Relaxed surfaces of PNi7Al (Pmmm)

Miller indices refer to the conventional cell with roughly a = 3.5 Å, b = 3.5 Å, c = 15.6 Å. A slab's termination, or an adsorbate's site, needn't be the most stable one. Unless it was free, the lattice is the bulk crystal's, which may come from another functional.

A (115) slab (8 Al, 56 Ni and 8 P atoms), relaxed in RPBE:
72
Lattice="5.1178 0 0 -2.5515 20.5742 0 0 0 20.3401" pbc="T T F"
Ni -1.3 17.697 7.028
Ni 1.287 17.703 7.026
P 3.831 5.532 7.075
Ni -0.002 7.391 7.076
Ni 2.571 7.406 7.088
P -0.002 15.831 7.078
Al -0.009 19.844 7.1
Ni 1.295 9.548 7.189
Ni 3.846 9.547 7.18
Al 0.004 11.762 7.24
Ni 2.554 19.891 7.197
Ni 1.267 1.467 7.3
Ni 3.814 1.45 7.318
Ni 2.565 11.702 7.281
Ni -0.059 3.645 7.386
Ni 2.577 3.668 7.361
Ni -1.257 13.956 7.351
Ni 1.251 13.954 7.353
Ni 0.008 5.756 8.938
Ni -1.282 16.04 8.944
Ni 1.276 16.042 8.941
Ni 2.577 5.747 8.964
P 1.278 3.923 9.128
Ni 1.301 7.943 9.124
P 2.558 14.217 9.124
Al 2.551 18.244 9.115
Ni -0.005 18.277 9.128
Ni 3.847 7.959 9.16
Ni 0.011 10.144 9.227
Ni 1.268 20.45 9.248
Al 2.566 10.171 9.278
Ni -1.28 20.463 9.252
Ni -0.002 2.081 9.39
Ni 2.545 2.085 9.386
Ni -1.271 12.374 9.373
Ni 1.282 12.373 9.375
Ni -0.004 4.172 10.95
Ni 2.566 4.168 10.955
Ni -1.286 14.453 10.967
Ni 1.279 14.453 10.965
Ni 1.293 6.376 11.092
Ni 3.84 6.364 11.088
Al -0.006 16.656 11.062
Ni 2.549 16.683 11.113
P 3.834 2.33 11.213
Ni 2.566 8.55 11.212
Al 0.009 8.583 11.225
P 0.002 12.61 11.216
Ni -1.287 18.868 11.18
Ni 1.259 18.884 11.217
Ni -0.014 0.497 11.402
Ni 2.535 0.505 11.376
Ni -1.276 10.787 11.396
Ni 1.284 10.785 11.399
Ni 0.053 2.608 12.954
Ni 2.534 2.585 12.979
Ni 1.298 4.802 13.022
Ni 3.845 4.786 13.04
Ni -1.301 12.871 12.99
Ni 1.309 12.873 12.987
Ni 0.006 6.936 13.143
Ni -0.005 15.125 13.059
Al 2.556 15.065 13.1
Al 2.57 6.983 13.24
Ni -1.286 17.28 13.16
Ni 1.266 17.279 13.151
P 1.281 0.72 13.265
Ni 1.273 9.124 13.314
Ni 3.861 9.129 13.312
P 2.562 10.996 13.262
Ni -0.01 19.421 13.252
Ni 2.562 19.436 13.264

A (115) slab with N added as an adsorbate (8 Al, 1 N, 56 Ni and 8 P atoms), relaxed in RPBE with the first 36 atoms held:
73
Lattice="5.1178 0 0 -2.5515 20.5742 0 0 0 20.3401" pbc="T T F"
P 3.831 5.532 5.825
Ni -0.002 7.391 5.826
Ni 2.571 7.406 5.838
P -0.002 15.831 5.828
Ni -1.3 17.697 5.778
Ni 1.287 17.703 5.776
Al -0.009 19.844 5.85
Ni 1.295 9.548 5.939
Ni 3.846 9.547 5.93
Ni 2.554 19.891 5.947
Ni 2.565 11.702 6.031
Al 0.004 11.762 5.99
Ni 1.267 1.467 6.05
Ni 3.814 1.45 6.068
Ni -0.059 3.645 6.136
Ni 2.577 3.668 6.111
Ni -1.257 13.956 6.101
Ni 1.251 13.954 6.103
Ni 2.577 5.747 7.714
Ni 0.008 5.756 7.688
Ni -1.282 16.04 7.694
Ni 1.276 16.042 7.691
P 1.278 3.923 7.878
Ni 1.301 7.943 7.874
Ni 3.847 7.959 7.91
P 2.558 14.217 7.874
Al 2.551 18.244 7.865
Ni -0.005 18.277 7.878
Ni 0.011 10.144 7.977
Al 2.566 10.171 8.028
Ni -1.28 20.463 8.002
Ni 1.268 20.45 7.998
Ni -0.002 2.081 8.14
Ni 2.545 2.085 8.136
Ni -1.271 12.374 8.123
Ni 1.282 12.373 8.125
Ni 0.003 4.176 9.709
Ni 2.576 4.181 9.717
Ni -1.286 14.453 9.717
Ni 1.28 14.454 9.715
Ni 1.28 6.38 9.847
Ni 3.846 6.369 9.845
Al -0.002 16.653 9.812
Ni 2.562 8.569 9.944
Ni 2.554 16.678 9.862
Ni -1.279 18.862 9.929
P 3.838 2.324 9.951
Al 0.007 8.58 9.986
P 0.003 12.614 9.964
Ni 1.266 18.876 9.965
Ni -0.006 0.481 10.143
Ni 2.545 0.495 10.124
Ni -1.274 10.792 10.143
Ni 1.285 10.792 10.144
Ni 0.055 2.531 11.691
Ni 2.535 2.579 11.702
Ni -1.299 12.87 11.74
Ni 1.309 12.872 11.736
Ni -0.003 15.117 11.81
Ni 1.293 4.779 11.87
Ni 3.817 4.795 11.909
Al 2.556 7.052 11.907
Al 2.558 15.062 11.852
Ni -1.279 17.27 11.909
Ni 1.271 17.266 11.901
P 1.295 0.691 12.01
P 2.562 11 12.009
Ni 0.003 19.406 12.002
Ni 2.569 19.42 12.011
Ni -0.005 6.93 12.09
Ni 1.253 9.146 12.068
Ni 3.863 9.144 12.065
N 0.025 5.362 12.934

A (115) slab with N added as an adsorbate (8 Al, 1 N, 56 Ni and 8 P atoms), relaxed in RPBE with the first 36 atoms held:
73
Lattice="5.1178 0 0 -2.5515 20.5742 0 0 0 20.3401" pbc="T T F"
P 3.831 5.532 5.825
Ni -0.002 7.391 5.826
Ni 2.571 7.406 5.838
P -0.002 15.831 5.828
Ni -1.3 17.697 5.778
Ni 1.287 17.703 5.776
Al -0.009 19.844 5.85
Ni 1.295 9.548 5.939
Ni 3.846 9.547 5.93
Ni 2.554 19.891 5.947
Ni 2.565 11.702 6.031
Al 0.004 11.762 5.99
Ni 1.267 1.467 6.05
Ni 3.814 1.45 6.068
Ni -0.059 3.645 6.136
Ni 2.577 3.668 6.111
Ni -1.257 13.956 6.101
Ni 1.251 13.954 6.103
Ni 2.577 5.747 7.714
Ni 0.008 5.756 7.688
Ni -1.282 16.04 7.694
Ni 1.276 16.042 7.691
P 1.278 3.923 7.878
Ni 1.301 7.943 7.874
Ni 3.847 7.959 7.91
P 2.558 14.217 7.874
Al 2.551 18.244 7.865
Ni -0.005 18.277 7.878
Ni 0.011 10.144 7.977
Al 2.566 10.171 8.028
Ni -1.28 20.463 8.002
Ni 1.268 20.45 7.998
Ni -0.002 2.081 8.14
Ni 2.545 2.085 8.136
Ni -1.271 12.374 8.123
Ni 1.282 12.373 8.125
Ni -0.008 4.182 9.693
Ni 2.563 4.177 9.701
Ni -1.274 14.449 9.715
Ni 1.288 14.448 9.711
Ni 1.292 6.386 9.841
Ni 3.84 6.372 9.835
Al 0.001 16.654 9.81
Ni 2.536 16.675 9.875
Ni 1.264 18.88 9.931
P 3.831 2.334 9.954
Al 0.011 8.587 9.974
Ni 2.568 8.554 9.962
P 0.01 12.605 9.963
Ni -1.294 18.868 9.958
Ni 2.533 0.493 10.148
Ni -1.272 10.785 10.142
Ni 1.289 10.78 10.144
Ni -0.008 0.5 10.153
Ni 2.533 2.63 11.72
Ni 0.038 2.659 11.701
Ni -1.28 12.852 11.744
Ni 1.325 12.853 11.731
Ni 1.292 4.833 11.767
Ni 3.839 4.819 11.785
Al 2.591 15.014 11.844
Ni 0.037 15.099 11.798
Ni 0.005 6.956 11.892
Ni -1.264 17.218 11.879
P 1.266 0.81 12.005
Al 2.569 6.999 11.993
P 2.57 10.99 12.012
Ni 1.32 17.234 11.999
Ni 1.272 9.132 12.067
Ni 3.865 9.136 12.066
Ni -0.047 19.455 12.096
Ni 2.58 19.475 12.083
N 1.275 18.693 12.992

A (115) slab with N added as an adsorbate (8 Al, 1 N, 56 Ni and 8 P atoms), relaxed in RPBE with the first 36 atoms held:
73
Lattice="5.1178 0 0 -2.5515 20.5742 0 0 0 20.3401" pbc="T T F"
P 3.831 5.532 5.825
Ni -0.002 7.391 5.826
Ni 2.571 7.406 5.838
P -0.002 15.831 5.828
Ni -1.3 17.697 5.778
Ni 1.287 17.703 5.776
Al -0.009 19.844 5.85
Ni 1.295 9.548 5.939
Ni 3.846 9.547 5.93
Ni 2.554 19.891 5.947
Ni 2.565 11.702 6.031
Al 0.004 11.762 5.99
Ni 1.267 1.467 6.05
Ni 3.814 1.45 6.068
Ni -0.059 3.645 6.136
Ni 2.577 3.668 6.111
Ni -1.257 13.956 6.101
Ni 1.251 13.954 6.103
Ni 2.577 5.747 7.714
Ni 0.008 5.756 7.688
Ni -1.282 16.04 7.694
Ni 1.276 16.042 7.691
P 1.278 3.923 7.878
Ni 1.301 7.943 7.874
Ni 3.847 7.959 7.91
P 2.558 14.217 7.874
Al 2.551 18.244 7.865
Ni -0.005 18.277 7.878
Ni 0.011 10.144 7.977
Al 2.566 10.171 8.028
Ni -1.28 20.463 8.002
Ni 1.268 20.45 7.998
Ni -0.002 2.081 8.14
Ni 2.545 2.085 8.136
Ni -1.271 12.374 8.123
Ni 1.282 12.373 8.125
Ni -0.007 4.176 9.696
Ni 2.562 4.17 9.704
Ni -1.272 14.453 9.715
Ni 1.267 14.453 9.714
Ni 1.291 6.378 9.842
Ni 3.838 6.364 9.837
Al -0.001 16.664 9.796
Ni 2.555 16.684 9.899
P 3.83 2.335 9.956
Ni 2.564 8.548 9.962
Al 0.008 8.575 9.975
P 0 12.59 9.955
Ni -1.285 18.854 9.954
Ni 1.261 18.87 9.983
Ni -0.014 0.509 10.143
Ni 2.533 0.508 10.117
Ni -1.277 10.774 10.143
Ni 1.284 10.774 10.146
Ni 0.044 2.619 11.701
Ni 2.532 2.597 11.724
Ni -1.299 12.839 11.735
Ni 1.297 12.841 11.736
Ni 1.292 4.806 11.77
Ni 3.841 4.793 11.79
Al 2.558 14.99 11.769
Ni 0.005 6.938 11.894
Ni -0.005 15.084 11.929
P 1.273 0.748 12.008
Al 2.568 6.978 11.992
P 2.56 10.977 12.012
Ni -1.292 17.311 12.023
Ni 1.311 17.299 12.007
Ni 0.009 19.509 12.002
Ni 2.554 19.471 12.011
Ni 1.269 9.116 12.068
Ni 3.862 9.121 12.067
N 0.012 16.557 12.93

A (115) slab with O added as an adsorbate (8 Al, 56 Ni, 1 O and 8 P atoms), relaxed in RPBE with the first 36 atoms held:
73
Lattice="5.1178 0 0 -2.5515 20.5742 0 0 0 20.3401" pbc="T T F"
P 3.831 5.532 5.825
Ni -0.002 7.391 5.826
Ni 2.571 7.406 5.838
P -0.002 15.831 5.828
Ni -1.3 17.697 5.778
Ni 1.287 17.703 5.776
Al -0.009 19.844 5.85
Ni 1.295 9.548 5.939
Ni 3.846 9.547 5.93
Ni 2.554 19.891 5.947
Ni 2.565 11.702 6.031
Al 0.004 11.762 5.99
Ni 1.267 1.467 6.05
Ni 3.814 1.45 6.068
Ni -0.059 3.645 6.136
Ni 2.577 3.668 6.111
Ni -1.257 13.956 6.101
Ni 1.251 13.954 6.103
Ni 2.577 5.747 7.714
Ni 0.008 5.756 7.688
Ni -1.282 16.04 7.694
Ni 1.276 16.042 7.691
P 1.278 3.923 7.878
Ni 1.301 7.943 7.874
Ni 3.847 7.959 7.91
P 2.558 14.217 7.874
Al 2.551 18.244 7.865
Ni -0.005 18.277 7.878
Ni 0.011 10.144 7.977
Al 2.566 10.171 8.028
Ni -1.28 20.463 8.002
Ni 1.268 20.45 7.998
Ni -0.002 2.081 8.14
Ni 2.545 2.085 8.136
Ni -1.271 12.374 8.123
Ni 1.282 12.373 8.125
Ni -0.009 4.174 9.684
Ni 2.569 4.171 9.699
Ni -1.287 14.462 9.714
Ni 1.278 14.462 9.71
Al -0.005 16.662 9.812
Ni 1.305 6.376 9.857
Ni 3.856 6.377 9.872
Ni 2.55 16.688 9.861
Ni -1.285 18.87 9.93
P 3.835 2.325 9.957
Ni 2.563 8.542 9.981
Al 0.015 8.582 9.983
P 0.001 12.621 9.959
Ni 1.261 18.887 9.965
Ni -0.011 0.493 10.147
Ni 2.536 0.503 10.123
Ni -1.285 10.801 10.123
Ni 1.267 10.776 10.168
Ni 0.052 2.587 11.698
Ni 2.537 2.578 11.722
Ni 1.291 4.752 11.73
Ni -1.303 12.894 11.732
Ni 1.306 12.9 11.73
Ni 3.852 4.762 11.785
Ni -0.007 15.136 11.808
Al 2.555 15.085 11.849
Ni -1.284 17.287 11.91
Ni 1.266 17.285 11.901
P 1.284 0.713 12.014
Ni -0.017 6.951 11.97
Ni 3.867 9.209 12.031
P 2.557 11.04 11.992
Ni -0.005 19.424 12.003
Ni 2.562 19.437 12.015
Al 2.633 6.922 12.056
Ni 1.303 9.187 12.131
O 1.33 7.587 13.147

A (115) slab with O added as an adsorbate (8 Al, 56 Ni, 1 O and 8 P atoms), relaxed in RPBE with the first 36 atoms held:
73
Lattice="5.1178 0 0 -2.5515 20.5742 0 0 0 20.3401" pbc="T T F"
P 3.831 5.532 5.825
Ni -0.002 7.391 5.826
Ni 2.571 7.406 5.838
P -0.002 15.831 5.828
Ni -1.3 17.697 5.778
Ni 1.287 17.703 5.776
Al -0.009 19.844 5.85
Ni 1.295 9.548 5.939
Ni 3.846 9.547 5.93
Ni 2.554 19.891 5.947
Ni 2.565 11.702 6.031
Al 0.004 11.762 5.99
Ni 1.267 1.467 6.05
Ni 3.814 1.45 6.068
Ni -0.059 3.645 6.136
Ni 2.577 3.668 6.111
Ni -1.257 13.956 6.101
Ni 1.251 13.954 6.103
Ni 2.577 5.747 7.714
Ni 0.008 5.756 7.688
Ni -1.282 16.04 7.694
Ni 1.276 16.042 7.691
P 1.278 3.923 7.878
Ni 1.301 7.943 7.874
Ni 3.847 7.959 7.91
P 2.558 14.217 7.874
Al 2.551 18.244 7.865
Ni -0.005 18.277 7.878
Ni 0.011 10.144 7.977
Al 2.566 10.171 8.028
Ni -1.28 20.463 8.002
Ni 1.268 20.45 7.998
Ni -0.002 2.081 8.14
Ni 2.545 2.085 8.136
Ni -1.271 12.374 8.123
Ni 1.282 12.373 8.125
Ni -0.006 4.179 9.697
Ni 2.563 4.175 9.704
Ni -1.284 14.452 9.708
Ni 1.275 14.451 9.705
Ni 1.291 6.382 9.842
Ni 3.839 6.368 9.837
Al -0.007 16.656 9.829
Ni 2.546 16.681 9.893
Ni -1.286 18.864 9.944
P 3.829 2.339 9.953
Al 0.008 8.583 9.975
Ni 2.564 8.552 9.962
P 0 12.604 9.96
Ni 1.265 18.881 9.966
Ni -0.009 0.518 10.129
Ni 2.548 0.487 10.148
Ni -1.277 10.782 10.144
Ni 1.283 10.781 10.147
Ni 0.042 2.627 11.7
Ni 2.532 2.605 11.718
Ni -1.307 12.862 11.729
Ni 1.308 12.865 11.727
Ni 1.292 4.813 11.771
Ni 3.839 4.803 11.791
Ni -0.005 15.069 11.792
Al 2.554 15.06 11.83
Ni 0.005 6.942 11.893
P 1.275 0.759 11.994
Al 2.568 6.988 11.993
P 2.559 10.99 12.008
Ni -1.316 17.258 11.997
Ni 1.29 17.276 11.983
Ni 2.545 19.516 11.979
Ni 1.27 9.124 12.067
Ni 3.861 9.13 12.065
Ni -0.006 19.483 12.092
O -0.005 17.925 13.116

A (115) slab with O added as an adsorbate (8 Al, 56 Ni, 1 O and 8 P atoms), relaxed in RPBE with the first 36 atoms held:
73
Lattice="5.1178 0 0 -2.5515 20.5742 0 0 0 20.3401" pbc="T T F"
P 3.831 5.532 5.825
Ni -0.002 7.391 5.826
Ni 2.571 7.406 5.838
P -0.002 15.831 5.828
Ni -1.3 17.697 5.778
Ni 1.287 17.703 5.776
Al -0.009 19.844 5.85
Ni 1.295 9.548 5.939
Ni 3.846 9.547 5.93
Ni 2.554 19.891 5.947
Ni 2.565 11.702 6.031
Al 0.004 11.762 5.99
Ni 1.267 1.467 6.05
Ni 3.814 1.45 6.068
Ni -0.059 3.645 6.136
Ni 2.577 3.668 6.111
Ni -1.257 13.956 6.101
Ni 1.251 13.954 6.103
Ni 2.577 5.747 7.714
Ni 0.008 5.756 7.688
Ni -1.282 16.04 7.694
Ni 1.276 16.042 7.691
P 1.278 3.923 7.878
Ni 1.301 7.943 7.874
Ni 3.847 7.959 7.91
P 2.558 14.217 7.874
Al 2.551 18.244 7.865
Ni -0.005 18.277 7.878
Ni 0.011 10.144 7.977
Al 2.566 10.171 8.028
Ni -1.28 20.463 8.002
Ni 1.268 20.45 7.998
Ni -0.002 2.081 8.14
Ni 2.545 2.085 8.136
Ni -1.271 12.374 8.123
Ni 1.282 12.373 8.125
Ni -0.006 4.179 9.699
Ni 2.56 4.171 9.701
Ni -1.285 14.457 9.716
Ni 1.28 14.46 9.713
Ni 1.291 6.375 9.836
Al -0.005 16.658 9.812
Ni 3.835 6.381 9.884
Ni 2.552 16.683 9.862
Ni -1.286 18.865 9.93
P 3.831 2.326 9.955
Al 0.011 8.578 9.987
Ni 2.557 8.551 9.976
P 0.006 12.621 9.963
Ni 1.26 18.879 9.964
Ni -0.016 0.483 10.143
Ni 2.534 0.495 10.12
Ni -1.269 10.798 10.136
Ni 1.289 10.801 10.132
Ni 0.046 2.57 11.692
Ni 2.521 2.568 11.709
Ni 3.833 4.717 11.747
Ni -1.292 12.882 11.74
Ni 1.315 12.884 11.735
Ni 0 15.126 11.808
Ni 1.275 4.777 11.857
Al 2.561 15.072 11.851
Ni -1.281 17.277 11.911
Ni 1.268 17.275 11.902
P 1.282 0.698 12.007
Ni -0.025 6.951 11.986
P 2.571 11.021 12.004
Ni -0.004 19.413 12.001
Ni 2.561 19.426 12.013
Al 2.642 7.067 12.059
Ni 1.247 9.22 12.058
Ni 3.871 9.182 12.064
O 1.368 6.235 13.051
